Relaxed structures from a DFT study of the aqueous cleavage of the Si-N bond of Si(NHSiH3)2(OH)-NHSiH3 (a cluster model of silicon nitride) by water (helped by H3PO4); 3 further explicit waters

They can include metastable forms and fragments. Learned potentials proposed many of the starting structures.

The reactants' complex (24 H, 3 N, 9 O, 1 P and 4 Si atoms, singlet), relaxed in B3LYP-D4 in a continuum of water:
41
pbc="F F F"
O -1.145 0.635 -1.1
Si 0.485 0.633 -0.951
N 1.054 2.015 -1.75
Si 0.136 3.167 -2.681
N 1.263 -0.79 -1.424
Si 2.299 -1.04 -2.794
N 0.76 0.839 0.841
Si 1.058 2.515 1.469
O 0.054 -2.268 2.491
O -3.535 -0.922 1.344
P -2.807 0.331 2.023
O -3.646 0.779 3.169
O -2.83 1.494 0.911
O -1.356 -0.025 2.292
O 2.492 -1.109 1.937
O -2.249 -1.758 -0.857
O -0.074 -3.108 -0.077
H -1.599 -0.257 -1.126
H 2.061 2.186 -1.727
H -0.921 3.8 -1.856
H -0.517 2.53 -3.851
H 1.089 4.2 -3.149
H 0.969 -1.65 -0.94
H 1.588 -0.876 -4.09
H 3.427 -0.077 -2.779
H 2.821 -2.424 -2.707
H -0.097 0.477 1.364
H 1.064 2.4 2.941
H -0.051 3.36 0.991
H 2.366 2.96 0.955
H -0.184 -2.819 3.252
H -0.563 -1.485 2.501
H -3.075 -1.279 0.534
H -2.751 -2.186 -1.567
H -2.231 1.311 0.146
H 2.939 -0.798 2.739
H 1.697 -1.598 2.258
H -1.494 -2.367 -0.626
H 1.526 0.199 1.175
H 0.003 -4.069 -0.175
H -0.027 -2.925 0.897

The products' complex (24 H, 3 N, 9 O, 1 P and 4 Si atoms, singlet), relaxed in B3LYP-D4 in a continuum of water:
41
pbc="F F F"
O 1.407 -1.558 0.905
Si 1.592 -0.229 1.823
N 1.968 -0.601 3.446
Si 0.882 -0.804 4.785
N 2.768 0.819 1.112
Si 3.455 2.23 1.874
N 1.036 1.513 -1.318
Si -0.473 2.526 -1.103
O 0.111 0.523 1.835
O -1.68 -2.196 -1.039
P -0.76 -1.52 -2.148
O -0.777 -2.431 -3.342
O 0.6 -1.169 -1.577
O -1.426 -0.105 -2.467
O -3.802 -0.271 -3.604
O -2.177 -0.775 1.116
O -3.125 -2.691 -4.645
H 1.085 -1.453 -0.037
H 2.953 -0.771 3.657
H 1.633 -1.448 5.889
H -0.275 -1.654 4.405
H 0.339 0.492 5.27
H 3.387 0.358 0.439
H 4.603 1.911 2.761
H 2.381 2.852 2.686
H 3.918 3.179 0.832
H 1.621 1.855 -2.091
H -1.406 1.778 -0.254
H -0.981 2.811 -2.455
H 0.007 3.754 -0.437
H -2.348 -0.144 -2.87
H 0.003 1.377 2.279
H -1.367 -0.294 1.41
H 0.836 0.489 -1.512
H 1.647 1.505 -0.474
H -4.518 -0.389 -2.962
H -3.685 -1.158 -4.034
H -2.949 -2.668 -5.597
H -2.415 -1.35 1.859
H -1.836 -1.646 -0.208
H -2.23 -2.647 -4.21

An intermediate (24 H, 3 N, 9 O, 1 P and 4 Si atoms, singlet), relaxed in B3LYP-D4 in a continuum of water:
41
pbc="F F F"
O -0.809 1.347 -0.048
Si -0.693 -0.289 -0.239
N -1.903 -0.37 1.383
Si -3.227 0.861 1.38
N -1.741 -1.358 -1.073
Si -1.555 -1.889 -2.719
N 0.624 -1.082 0.804
Si 0.67 -2.896 0.784
O 3.217 1.934 0.9
O 0.37 -0.244 -1.631
P 1.874 0.052 -1.988
O 2.707 -0.164 -0.741
O 2.239 -1.069 -3.084
O 2.019 1.366 -2.694
O 0.222 0.168 3.345
O 0.032 3.005 -1.962
O 0.758 2.456 2.024
H -0.488 1.945 -0.781
H -2.288 -1.313 1.509
H -4.308 0.317 2.235
H -3.722 1.03 0.001
H -2.702 2.108 1.963
H -2.592 -1.688 -0.622
H -2.742 -2.744 -2.993
H -1.557 -0.781 -3.703
H -0.344 -2.714 -2.934
H 0.594 -0.735 1.79
H 1.785 -3.291 1.668
H -0.627 -3.373 1.298
H 0.909 -3.297 -0.613
H 3.053 1.191 0.264
H 3.552 2.662 0.356
H -1.336 -0.212 2.233
H 0.141 2.165 1.319
H 2.171 -1.98 -2.75
H 0.504 1.063 3.016
H 0.779 -0.04 4.109
H 0.406 3.803 -1.558
H 0.814 2.484 -2.29
H 1.652 2.317 1.626
H 1.543 -0.746 0.415

An intermediate (24 H, 3 N, 9 O, 1 P and 4 Si atoms, singlet), relaxed in B3LYP-D4 in a continuum of water:
41
pbc="F F F"
O -0.477 0.343 1.194
Si 0.632 -0.733 0.545
N 1.873 -0.133 -0.537
Si 2.181 -0.819 -2.112
N 0.694 -2.367 1.104
Si -0.173 -3.719 0.469
N 1.776 -0.144 2.144
Si 0.932 -0.071 3.737
O -2.857 2.674 -0.751
O -0.402 -1.21 -0.834
P -1.741 -0.732 -1.49
O -2.559 0.013 -0.454
O -1.497 -0.009 -2.791
O -2.491 -2.085 -1.925
O -0.018 3.045 1.302
O 1.117 2.588 -1.148
O -1.001 2.447 -2.544
H -1.357 0.321 0.74
H -2.734 -2.658 -1.178
H 1.317 -0.233 -3.16
H 2.037 -2.295 -2.151
H 3.592 -0.484 -2.439
H 1.311 -2.602 1.878
H 0.201 -4.093 -0.918
H -1.648 -3.526 0.494
H 0.142 -4.874 1.351
H 2.131 0.796 1.928
H 1.958 -0.277 4.786
H 0.33 1.267 3.873
H -0.071 -1.149 3.803
H -0.112 2.516 -2.006
H -3.741 2.885 -1.089
H 2.744 0.157 -0.091
H -1.74 2.686 -1.885
H -2.853 1.689 -0.605
H -0.217 2.078 1.341
H -0.882 3.469 1.18
H 0.763 2.892 -0.274
H 1.386 1.652 -0.971
H -1.164 1.429 -2.708
H 2.617 -0.73 2.197

An intermediate (24 H, 3 N, 9 O, 1 P and 4 Si atoms, singlet), relaxed in B3LYP-D4 in a continuum of water:
41
pbc="F F F"
O -0.099 0.666 1.141
Si -0.859 0.168 -0.261
N -2.394 -0.614 -0.249
Si -2.83 -2.271 -0.534
N -0.067 0.56 -1.775
Si -0.017 -0.447 -3.209
N -1.726 1.978 -0.18
Si -2.335 2.489 1.452
O 0.136 -2.769 1.989
O 1.901 2.476 0.949
P 3.101 1.764 0.155
O 4.255 2.706 0.115
O 2.556 1.594 -1.347
O 3.334 0.385 0.744
O -0.023 -1.489 -0.242
O 2.483 -1.711 -0.634
O 1.764 -0.679 2.618
H 0.456 0.049 1.676
H -3.216 -0.014 -0.204
H -2.386 -3.177 0.555
H -4.313 -2.306 -0.598
H -2.286 -2.802 -1.807
H -0.247 1.52 -2.074
H -1.364 -0.915 -3.623
H 0.841 -1.632 -2.996
H 0.55 0.389 -4.294
H -2.465 2.045 -0.891
H -1.223 3.141 2.162
H -3.434 3.451 1.21
H -2.849 1.299 2.154
H 0.755 -2.114 2.39
H -0.656 -2.761 2.549
H -1.029 2.675 -0.473
H 1.108 1.888 1.066
H 1.685 1.12 -1.438
H -0.077 -2.024 0.624
H 0.98 -1.54 -0.482
H 2.874 -0.922 -0.162
H 2.783 -1.644 -1.553
H 2.431 -0.279 1.996
H 1.9 -0.254 3.477

An intermediate (24 H, 3 N, 9 O, 1 P and 4 Si atoms, singlet), relaxed in B3LYP-D4 in a continuum of water:
41
pbc="F F F"
O -0.18 0.621 1.061
Si -1.035 0.029 -0.267
N -2.616 -0.637 -0.061
Si -3.075 -2.306 -0.093
N -0.423 0.459 -1.865
Si -0.115 -0.729 -3.122
N -1.894 1.951 -0.192
Si -2.33 2.539 1.452
O 2.993 -2.404 2.124
O 1.547 2.503 0.73
P 2.643 2.231 -0.369
O 3.548 3.389 -0.513
O 1.893 1.903 -1.717
O 3.435 0.938 0.051
O -0.211 -1.508 -0.334
O 2.471 -1.418 -0.383
O 0.639 -1.203 2.823
H 0.194 -0.06 1.687
H -3.412 -0.007 0.012
H -2.852 -2.962 -1.407
H -2.35 -3.106 0.928
H -4.528 -2.36 0.212
H -0.89 1.268 -2.279
H -1.17 -1.765 -3.217
H 1.195 -1.39 -2.935
H -0.083 0.028 -4.399
H -2.696 1.997 -0.833
H -1.147 3.191 2.041
H -3.424 3.527 1.296
H -2.808 1.402 2.261
H 2.928 -2.115 1.184
H 3.782 -1.962 2.471
H -1.208 2.603 -0.591
H 0.875 1.756 0.892
H 1.056 1.326 -1.691
H -0.254 -2.058 0.462
H 1.475 -1.449 -0.429
H 3.012 0.034 -0.146
H 2.792 -1.808 -1.211
H 0.701 -0.824 3.712
H 1.519 -1.624 2.652

An intermediate (24 H, 3 N, 9 O, 1 P and 4 Si atoms, singlet), relaxed in B3LYP-D4 in a continuum of water:
41
pbc="F F F"
O -1.688 0.702 0.819
Si -0.426 -0.33 0.233
N -0.973 -0.122 -1.644
Si -2.607 0.567 -1.947
N -1.327 -1.855 0.398
Si -0.835 -3.468 0.084
N 0.403 -0.53 2.022
Si -0.206 0.569 3.314
O -1.41 3.393 0.581
O 0.588 1.08 0.088
P 1.486 1.934 -0.867
O 2.931 1.848 -0.443
O 0.973 3.427 -0.604
O 1.216 1.548 -2.311
O 3.186 -0.486 0.841
O 1.06 -1.388 -0.399
O 1.841 -1.014 -2.878
H -2.483 0.289 1.182
H -0.272 0.481 -2.125
H -2.889 0.348 -3.385
H -2.559 2.01 -1.66
H -3.604 -0.152 -1.133
H -2.308 -1.767 0.655
H 0.295 -3.926 0.94
H -0.43 -3.721 -1.327
H -1.998 -4.351 0.374
H 0.27 -1.503 2.321
H -0.036 1.968 2.888
H 0.633 0.303 4.507
H -1.605 0.212 3.608
H -1.313 3.755 1.475
H -1.545 2.418 0.712
H -0.912 -1.037 -2.103
H 1.763 -0.026 -2.797
H 0.063 3.461 -0.178
H 3.23 0.4 0.38
H 4.038 -0.922 0.692
H 1.924 -1.159 0.068
H 1.312 -1.343 -1.378
H 2.79 -1.199 -2.949
H 1.424 -0.412 1.944

An intermediate (24 H, 3 N, 9 O, 1 P and 4 Si atoms, singlet), relaxed in B3LYP-D4 in a continuum of water:
41
pbc="F F F"
O -1.974 0.616 0.576
Si -0.7 -0.566 0.269
N -1.015 -0.387 -1.695
Si -2.504 0.475 -2.204
N -1.808 -1.963 0.419
Si -1.392 -3.594 0.111
N -0.261 -0.58 2.217
Si 1.043 0.491 2.838
O -1.627 3.157 1.099
O 0.414 0.891 0.181
P 1.054 1.937 -0.739
O 2.423 2.368 -0.08
O 0.201 3.254 -0.688
O 1.227 1.461 -2.151
O 4.204 0.45 -0.122
O 0.621 -1.635 -0.008
O 2.637 -0.863 -1.919
H -2.804 0.25 0.905
H -0.199 0.069 -2.136
H -2.626 0.273 -3.67
H -2.343 1.913 -1.931
H -3.68 -0.121 -1.545
H -2.783 -1.807 0.663
H -0.385 -4.179 1.04
H -0.897 -3.853 -1.272
H -2.634 -4.407 0.272
H -1.133 -0.396 2.726
H 2.296 0.197 2.125
H 1.216 0.14 4.272
H 0.614 1.897 2.746
H -1.245 3.243 1.986
H -1.792 2.172 0.974
H -1.019 -1.344 -2.062
H 2.88 -1.343 -2.724
H -0.508 3.282 0.055
H 3.13 1.642 -0.066
H 3.76 -0.148 -0.773
H 4.179 -0.029 0.722
H 1.308 -1.36 -0.64
H 2.158 -0.048 -2.207
H -0.036 -1.557 2.435

An intermediate (24 H, 3 N, 9 O, 1 P and 4 Si atoms, singlet), relaxed in B3LYP-D4 in a continuum of water:
41
pbc="F F F"
O -0.739 0.422 -0.938
Si -0.606 -1.099 -0.305
N -1.176 -1.752 -2.136
Si -1.582 -3.498 -2.31
N -1.985 -1.863 0.422
Si -2.1 -3.107 1.62
N 0.001 -0.392 1.463
Si -1.223 0.49 2.449
O 1.022 6.163 0.379
O 0.136 2.522 0.351
P 1.64 2.588 0.486
O 2.262 1.413 1.201
O 2.095 3.9 1.253
O 2.304 2.789 -0.955
O 3.147 -0.916 0.209
O 0.775 -1.971 -0.5
O 1.253 1.12 -2.748
H -0.462 1.225 -0.404
H -1.972 -1.178 -2.442
H -1.402 -3.869 -3.732
H -2.992 -3.658 -1.907
H -0.678 -4.283 -1.452
H -2.859 -1.712 -0.088
H -0.852 -3.087 2.42
H -2.25 -4.461 1.025
H -3.269 -2.874 2.504
H 0.343 -1.195 2.004
H -2.214 1.125 1.565
H -0.515 1.489 3.277
H -1.866 -0.514 3.321
H 0.055 6.138 0.465
H 1.18 6.287 -0.571
H -0.414 -1.493 -2.773
H 0.494 0.789 -2.214
H 1.681 4.748 0.91
H 3.62 -1.353 0.933
H 2.901 -0.02 0.561
H 1.637 -1.625 -0.148
H 1.817 0.344 -2.89
H 1.949 2.16 -1.653
H 0.843 0.208 1.348
